Relaxed structures from a DFT study of the reaction As (second layer) + Ge (top layer) → As (top layer) + Ge (second layer) (direct exchange between the top two layers; the two bonded atoms swap places directly, with no adatom or vacancy to help) on clean Si(001)-2×1, with its top layer of Ge

They can include metastable forms and reference structures, such as a clean host or a free molecule. Learned potentials proposed many of the starting structures, and made any amorphous part.

A slab (AsGe16H32Si95, net moment 1 μB), relaxed in r2SCAN+rVV10 with the first 64 atoms held:
144
Lattice="15.3748 0 0 0 15.3748 0 0 0 22.5" pbc="T T F"
H 1.922 0.789 6
H 5.766 0.789 6
H 9.609 0.789 6
H 13.453 0.789 6
H 1.922 3.055 6
H 5.766 3.055 6
H 9.609 3.055 6
H 13.453 3.055 6
H 1.922 4.633 6
H 5.766 4.633 6
H 9.609 4.633 6
H 13.453 4.633 6
H 1.922 6.899 6
H 5.766 6.899 6
H 9.609 6.899 6
H 13.453 6.899 6
H 1.922 8.476 6
H 5.766 8.476 6
H 9.609 8.476 6
H 13.453 8.476 6
H 1.922 10.742 6
H 5.766 10.742 6
H 9.609 10.742 6
H 13.453 10.742 6
H 1.922 12.32 6
H 5.766 12.32 6
H 9.609 12.32 6
H 13.453 12.32 6
H 1.922 14.586 6
H 5.766 14.586 6
H 9.609 14.586 6
H 13.453 14.586 6
Si 1.922 1.922 6.968
Si 5.766 1.922 6.968
Si 9.609 1.922 6.968
Si 13.453 1.922 6.968
Si 1.922 5.766 6.968
Si 5.766 5.766 6.968
Si 9.609 5.766 6.968
Si 13.453 5.766 6.968
Si 1.922 9.609 6.968
Si 5.766 9.609 6.968
Si 9.609 9.609 6.968
Si 13.453 9.609 6.968
Si 1.922 13.453 6.968
Si 5.766 13.453 6.968
Si 9.609 13.453 6.968
Si 13.453 13.453 6.968
Si 0 1.922 8.327
Si 3.844 1.922 8.327
Si 7.687 1.922 8.327
Si 11.531 1.922 8.327
Si 0 5.766 8.327
Si 3.844 5.766 8.327
Si 7.687 5.766 8.327
Si 11.531 5.766 8.327
Si 0 9.609 8.327
Si 3.844 9.609 8.327
Si 7.687 9.609 8.327
Si 11.531 9.609 8.327
Si 0 13.453 8.327
Si 3.844 13.453 8.327
Si 7.687 13.453 8.327
Si 11.531 13.453 8.327
Si 7.635 0.001 9.685
Si 11.54 0.003 9.686
Si 15.321 0 9.684
Si 3.882 3.841 9.678
Si 7.671 3.84 9.673
Si 11.575 3.844 9.688
Si 15.353 3.845 9.684
Si 3.861 7.686 9.686
Si 7.651 7.688 9.684
Si 11.556 7.689 9.681
Si 15.328 7.687 9.686
Si 3.898 11.53 9.685
Si 7.679 11.534 9.684
Si 11.578 11.531 9.689
Si 15.361 11.531 9.685
Si 3.854 15.373 9.684
Si 9.58 0.005 10.97
Si 1.938 3.842 10.963
Si 9.615 3.848 10.966
Si 1.905 7.686 10.967
Si 9.602 7.723 10.963
Si 1.948 11.529 10.963
Si 9.628 11.532 10.975
Si 1.895 15.371 10.964
Si 13.426 0.001 11.12
Si 5.786 3.815 11.095
Si 13.471 3.852 11.125
Si 5.756 7.701 11.115
Si 13.436 7.694 11.124
Si 5.796 11.522 11.117
Si 13.478 11.528 11.122
Si 5.739 15.358 11.118
Si 1.914 1.92 12.297
Si 9.604 1.932 12.311
Si 1.935 5.762 12.301
Si 9.691 5.792 12.255
Si 1.933 9.608 12.303
Si 9.649 9.622 12.324
Si 1.924 13.45 12.302
Si 9.611 13.46 12.303
Si 5.746 1.907 12.508
Si 13.451 1.925 12.514
Si 5.732 5.743 12.457
Si 13.446 5.773 12.521
Si 5.792 9.611 12.53
Si 13.449 9.613 12.526
Si 5.774 13.439 12.52
Si 13.455 13.454 12.512
As 7.798 5.821 13.732
Si 7.728 1.717 13.793
Si 0.07 1.792 13.795
Si 3.757 2.044 13.791
Si 11.456 2.046 13.797
Si 3.782 5.63 13.807
Si 11.445 5.721 13.8
Si 0.079 5.898 13.79
Si 0.079 9.476 13.788
Si 7.793 9.45 13.802
Si 3.787 9.738 13.79
Si 11.461 9.699 13.803
Si 3.775 13.315 13.794
Si 11.463 13.321 13.792
Si 7.772 13.54 13.797
Si 0.074 13.577 13.792
Ge 8.708 3.712 14.585
Ge 0.934 3.845 14.6
Ge 2.925 7.692 14.605
Ge 0.938 11.525 14.601
Ge 8.67 11.496 14.603
Ge 2.906 15.363 14.601
Ge 10.6 15.365 14.6
Ge 10.778 7.711 14.924
Ge 3.318 3.832 15.413
Ge 11.056 3.881 15.383
Ge 0.54 7.687 15.407
Ge 3.321 11.525 15.407
Ge 11.04 11.521 15.389
Ge 8.215 15.329 15.416
Ge 0.524 15.37 15.405
Ge 8.272 7.671 15.451

A slab (AsGe16H32Si95, net moment 1 μB), relaxed in r2SCAN+rVV10 with the first 64 atoms held:
144
Lattice="15.3748 0 0 0 15.3748 0 0 0 22.5" pbc="T T F"
H 1.922 0.789 6
H 5.766 0.789 6
H 9.609 0.789 6
H 13.453 0.789 6
H 1.922 3.055 6
H 5.766 3.055 6
H 9.609 3.055 6
H 13.453 3.055 6
H 1.922 4.633 6
H 5.766 4.633 6
H 9.609 4.633 6
H 13.453 4.633 6
H 1.922 6.899 6
H 5.766 6.899 6
H 9.609 6.899 6
H 13.453 6.899 6
H 1.922 8.476 6
H 5.766 8.476 6
H 9.609 8.476 6
H 13.453 8.476 6
H 1.922 10.742 6
H 5.766 10.742 6
H 9.609 10.742 6
H 13.453 10.742 6
H 1.922 12.32 6
H 5.766 12.32 6
H 9.609 12.32 6
H 13.453 12.32 6
H 1.922 14.586 6
H 5.766 14.586 6
H 9.609 14.586 6
H 13.453 14.586 6
Si 1.922 1.922 6.968
Si 5.766 1.922 6.968
Si 9.609 1.922 6.968
Si 13.453 1.922 6.968
Si 1.922 5.766 6.968
Si 5.766 5.766 6.968
Si 9.609 5.766 6.968
Si 13.453 5.766 6.968
Si 1.922 9.609 6.968
Si 5.766 9.609 6.968
Si 9.609 9.609 6.968
Si 13.453 9.609 6.968
Si 1.922 13.453 6.968
Si 5.766 13.453 6.968
Si 9.609 13.453 6.968
Si 13.453 13.453 6.968
Si 0 1.922 8.327
Si 3.844 1.922 8.327
Si 7.687 1.922 8.327
Si 11.531 1.922 8.327
Si 0 5.766 8.327
Si 3.844 5.766 8.327
Si 7.687 5.766 8.327
Si 11.531 5.766 8.327
Si 0 9.609 8.327
Si 3.844 9.609 8.327
Si 7.687 9.609 8.327
Si 11.531 9.609 8.327
Si 0 13.453 8.327
Si 3.844 13.453 8.327
Si 7.687 13.453 8.327
Si 11.531 13.453 8.327
Si 3.897 0 9.684
Si 7.677 0.001 9.684
Si 11.585 0 9.683
Si 15.364 -0.001 9.683
Si 3.856 3.843 9.684
Si 7.641 3.845 9.688
Si 11.547 3.842 9.682
Si 15.322 3.843 9.684
Si 3.886 7.689 9.679
Si 7.668 7.687 9.681
Si 11.582 7.688 9.684
Si 15.357 7.687 9.683
Si 3.861 11.53 9.686
Si 7.641 11.53 9.687
Si 11.548 11.532 9.682
Si 15.325 11.531 9.684
Si 1.947 -0.001 10.963
Si 9.636 0.004 10.962
Si 1.897 3.843 10.963
Si 9.593 3.844 10.971
Si 1.94 7.688 10.962
Si 9.624 7.691 10.959
Si 1.9 11.53 10.963
Si 9.593 11.534 10.968
Si 5.793 0.002 11.119
Si 5.741 3.841 11.119
Si 13.428 3.843 11.12
Si 5.777 7.694 11.108
Si 13.475 7.686 11.12
Si 5.747 11.528 11.124
Si 13.43 11.53 11.118
Si 13.481 15.372 11.117
Si 1.924 1.921 12.299
Si 9.617 1.922 12.306
Si 1.908 5.766 12.298
Si 9.635 5.776 12.286
Si 1.922 9.608 12.3
Si 9.621 9.606 12.293
Si 1.924 13.452 12.3
Si 9.614 13.458 12.299
Si 5.768 1.923 12.519
Si 13.456 1.918 12.512
Si 5.72 5.777 12.495
Si 13.443 5.765 12.517
Si 5.766 9.601 12.52
Si 13.449 9.609 12.512
Si 5.765 13.454 12.514
Si 13.454 13.452 12.515
Si 3.771 1.796 13.793
Si 11.468 1.782 13.798
Si 0.075 2.046 13.789
Si 7.766 2.039 13.796
Si 0.063 5.633 13.791
Ge 7.754 5.662 13.777
Si 3.749 5.902 13.795
Si 11.448 5.9 13.793
Si 3.768 9.479 13.795
Si 11.456 9.471 13.789
Si 0.071 9.736 13.788
Si 7.788 9.684 13.763
Si 0.074 13.32 13.792
Si 7.76 13.317 13.786
Si 3.772 13.585 13.794
Si 11.46 13.583 13.796
Ge 2.902 3.845 14.601
Ge 10.607 3.834 14.59
Ge 0.929 7.684 14.6
Ge 2.911 11.533 14.601
Ge 10.596 11.526 14.581
Ge 0.936 15.37 14.602
Ge 8.63 15.362 14.61
As 8.381 7.716 14.935
Ge 3.319 0.003 15.407
Ge 0.52 3.839 15.403
Ge 8.234 3.827 15.409
Ge 3.309 7.691 15.412
Ge 10.93 7.694 15.414
Ge 0.528 11.527 15.404
Ge 8.215 11.497 15.354
Ge 11.013 15.369 15.415

A slab (AsGe16H32Si95, net moment 1 μB), relaxed in r2SCAN+rVV10 with the first 64 atoms held:
144
Lattice="15.3748 0 0 0 15.3748 0 0 0 22.5" pbc="T T F"
H 1.922 0.789 6
H 5.766 0.789 6
H 9.609 0.789 6
H 13.453 0.789 6
H 1.922 3.055 6
H 5.766 3.055 6
H 9.609 3.055 6
H 13.453 3.055 6
H 1.922 4.633 6
H 5.766 4.633 6
H 9.609 4.633 6
H 13.453 4.633 6
H 1.922 6.899 6
H 5.766 6.899 6
H 9.609 6.899 6
H 13.453 6.899 6
H 1.922 8.476 6
H 5.766 8.476 6
H 9.609 8.476 6
H 13.453 8.476 6
H 1.922 10.742 6
H 5.766 10.742 6
H 9.609 10.742 6
H 13.453 10.742 6
H 1.922 12.32 6
H 5.766 12.32 6
H 9.609 12.32 6
H 13.453 12.32 6
H 1.922 14.586 6
H 5.766 14.586 6
H 9.609 14.586 6
H 13.453 14.586 6
Si 1.922 1.922 6.968
Si 5.766 1.922 6.968
Si 9.609 1.922 6.968
Si 13.453 1.922 6.968
Si 1.922 5.766 6.968
Si 5.766 5.766 6.968
Si 9.609 5.766 6.968
Si 13.453 5.766 6.968
Si 1.922 9.609 6.968
Si 5.766 9.609 6.968
Si 9.609 9.609 6.968
Si 13.453 9.609 6.968
Si 1.922 13.453 6.968
Si 5.766 13.453 6.968
Si 9.609 13.453 6.968
Si 13.453 13.453 6.968
Si 0 1.922 8.327
Si 3.844 1.922 8.327
Si 7.687 1.922 8.327
Si 11.531 1.922 8.327
Si 0 5.766 8.327
Si 3.844 5.766 8.327
Si 7.687 5.766 8.327
Si 11.531 5.766 8.327
Si 0 9.609 8.327
Si 3.844 9.609 8.327
Si 7.687 9.609 8.327
Si 11.531 9.609 8.327
Si 0 13.453 8.327
Si 3.844 13.453 8.327
Si 7.687 13.453 8.327
Si 11.531 13.453 8.327
Si 3.897 0.001 9.687
Si 11.582 -0.001 9.684
Si 15.36 0.001 9.685
Si 3.852 3.842 9.681
Si 7.644 3.845 9.684
Si 11.556 3.843 9.676
Si 15.321 3.843 9.687
Si 3.89 7.688 9.684
Si 7.669 7.689 9.68
Si 11.579 7.689 9.685
Si 15.355 7.687 9.686
Si 3.861 11.531 9.687
Si 7.639 11.531 9.687
Si 11.543 11.531 9.685
Si 15.325 11.531 9.683
Si 7.671 15.373 9.679
Si 1.946 0 10.964
Si 1.897 3.842 10.966
Si 9.603 3.845 10.951
Si 1.94 7.687 10.963
Si 9.623 7.698 10.959
Si 1.9 11.531 10.964
Si 9.587 11.532 10.97
Si 9.626 15.368 10.956
Si 5.796 0.002 11.123
Si 13.476 0.002 11.124
Si 5.74 3.839 11.109
Si 13.429 3.843 11.127
Si 5.788 7.692 11.117
Si 13.472 7.682 11.127
Si 5.746 11.531 11.126
Si 13.43 11.531 11.116
Si 1.926 1.921 12.303
Si 9.653 1.92 12.268
Si 1.911 5.766 12.3
Si 9.664 5.769 12.264
Si 1.923 9.608 12.301
Si 9.614 9.609 12.306
Si 1.925 13.453 12.3
Si 9.614 13.456 12.304
Si 5.768 1.931 12.52
Si 13.444 1.921 12.525
Si 5.717 5.76 12.495
Si 13.438 5.762 12.531
Si 5.771 9.606 12.525
Si 13.456 9.611 12.512
Si 5.771 13.457 12.522
Si 13.457 13.451 12.514
Si 7.81 2.014 13.738
Si 3.773 1.795 13.801
Si 11.435 1.811 13.784
Si 0.072 2.049 13.792
Si 0.065 5.633 13.795
Ge 7.77 5.678 13.755
Si 3.749 5.897 13.799
Si 11.43 5.871 13.793
Si 3.77 9.48 13.795
Si 11.466 9.485 13.794
Si 0.074 9.737 13.792
Si 7.77 9.739 13.802
Si 0.076 13.322 13.792
Si 7.769 13.333 13.8
Si 3.773 13.584 13.794
Si 11.464 13.579 13.793
Ge 0.935 -0.001 14.603
Ge 2.899 3.842 14.61
Ge 0.929 7.684 14.604
Ge 2.911 11.532 14.603
Ge 10.602 11.532 14.601
Ge 8.68 15.358 14.627
Ge 8.694 7.73 14.666
Ge 10.833 3.834 14.907
As 8.325 3.8 15.245
Ge 3.318 -0.001 15.41
Ge 11.056 0.006 15.399
Ge 0.518 3.84 15.41
Ge 3.311 7.691 15.412
Ge 11.078 7.685 15.407
Ge 0.528 11.529 15.406
Ge 8.221 11.537 15.409

A slab (AsGe16H32Si95, net moment 1 μB), relaxed in r2SCAN+rVV10 with the first 64 atoms held:
144
Lattice="15.3748 0 0 0 15.3748 0 0 0 22.5" pbc="T T F"
H 1.922 0.789 6
H 5.766 0.789 6
H 9.609 0.789 6
H 13.453 0.789 6
H 1.922 3.055 6
H 5.766 3.055 6
H 9.609 3.055 6
H 13.453 3.055 6
H 1.922 4.633 6
H 5.766 4.633 6
H 9.609 4.633 6
H 13.453 4.633 6
H 1.922 6.899 6
H 5.766 6.899 6
H 9.609 6.899 6
H 13.453 6.899 6
H 1.922 8.476 6
H 5.766 8.476 6
H 9.609 8.476 6
H 13.453 8.476 6
H 1.922 10.742 6
H 5.766 10.742 6
H 9.609 10.742 6
H 13.453 10.742 6
H 1.922 12.32 6
H 5.766 12.32 6
H 9.609 12.32 6
H 13.453 12.32 6
H 1.922 14.586 6
H 5.766 14.586 6
H 9.609 14.586 6
H 13.453 14.586 6
Si 1.922 1.922 6.968
Si 5.766 1.922 6.968
Si 9.609 1.922 6.968
Si 13.453 1.922 6.968
Si 1.922 5.766 6.968
Si 5.766 5.766 6.968
Si 9.609 5.766 6.968
Si 13.453 5.766 6.968
Si 1.922 9.609 6.968
Si 5.766 9.609 6.968
Si 9.609 9.609 6.968
Si 13.453 9.609 6.968
Si 1.922 13.453 6.968
Si 5.766 13.453 6.968
Si 9.609 13.453 6.968
Si 13.453 13.453 6.968
Si 0 1.922 8.327
Si 3.844 1.922 8.327
Si 7.687 1.922 8.327
Si 11.531 1.922 8.327
Si 0 5.766 8.327
Si 3.844 5.766 8.327
Si 7.687 5.766 8.327
Si 11.531 5.766 8.327
Si 0 9.609 8.327
Si 3.844 9.609 8.327
Si 7.687 9.609 8.327
Si 11.531 9.609 8.327
Si 0 13.453 8.327
Si 3.844 13.453 8.327
Si 7.687 13.453 8.327
Si 11.531 13.453 8.327
Si 3.898 0.001 9.685
Si 11.579 0 9.689
Si 15.361 0 9.685
Si 3.861 3.845 9.686
Si 7.65 3.843 9.684
Si 11.556 3.841 9.681
Si 15.327 3.844 9.686
Si 3.882 7.69 9.678
Si 7.671 7.69 9.673
Si 11.576 7.687 9.688
Si 15.354 7.686 9.684
Si 3.854 11.533 9.684
Si 7.635 11.531 9.685
Si 11.54 11.528 9.686
Si 15.321 11.531 9.683
Si 7.679 15.372 9.684
Si 1.948 0.002 10.963
Si 1.904 3.845 10.967
Si 9.601 3.806 10.962
Si 1.938 7.689 10.964
Si 9.615 7.683 10.965
Si 1.895 11.535 10.964
Si 9.581 11.526 10.969
Si 9.629 15.373 10.974
Si 5.796 0.008 11.117
Si 13.478 0.002 11.122
Si 5.755 3.829 11.115
Si 13.435 3.837 11.124
Si 5.785 7.715 11.096
Si 13.471 7.679 11.125
Si 5.739 11.548 11.118
Si 13.426 11.529 11.12
Si 1.932 1.923 12.303
Si 9.648 1.907 12.325
Si 9.691 5.738 12.253
Si 1.935 5.769 12.302
Si 1.915 9.612 12.297
Si 9.605 9.599 12.31
Si 9.611 13.445 12.302
Si 1.924 13.457 12.303
Si 5.792 1.92 12.529
Si 13.449 1.918 12.526
Si 5.73 5.788 12.459
Si 13.446 5.757 12.522
Si 5.746 9.624 12.508
Si 13.452 9.605 12.513
Si 5.773 13.467 12.522
Si 13.455 13.451 12.513
As 7.798 5.709 13.732
Si 3.786 1.796 13.789
Si 11.461 1.834 13.806
Si 0.079 2.051 13.787
Si 7.792 2.081 13.803
Si 0.079 5.629 13.793
Si 11.444 5.81 13.8
Si 3.781 5.905 13.809
Si 3.758 9.491 13.791
Si 11.457 9.488 13.796
Si 0.071 9.735 13.795
Si 7.729 9.814 13.792
Si 0.074 13.325 13.793
Si 7.774 13.367 13.796
Si 3.775 13.594 13.795
Si 11.463 13.586 13.792
Ge 0.937 0.001 14.602
Ge 8.672 0.036 14.604
Ge 2.924 3.842 14.606
Ge 0.934 7.682 14.602
Ge 8.71 7.819 14.582
Ge 2.907 11.546 14.603
Ge 10.6 11.543 14.601
Ge 10.78 3.821 14.931
Ge 3.32 0.009 15.407
Ge 11.042 0.01 15.39
Ge 0.54 3.839 15.407
Ge 3.319 7.703 15.414
Ge 11.058 7.652 15.381
Ge 0.525 11.531 15.406
Ge 8.216 11.577 15.415
Ge 8.27 3.86 15.451
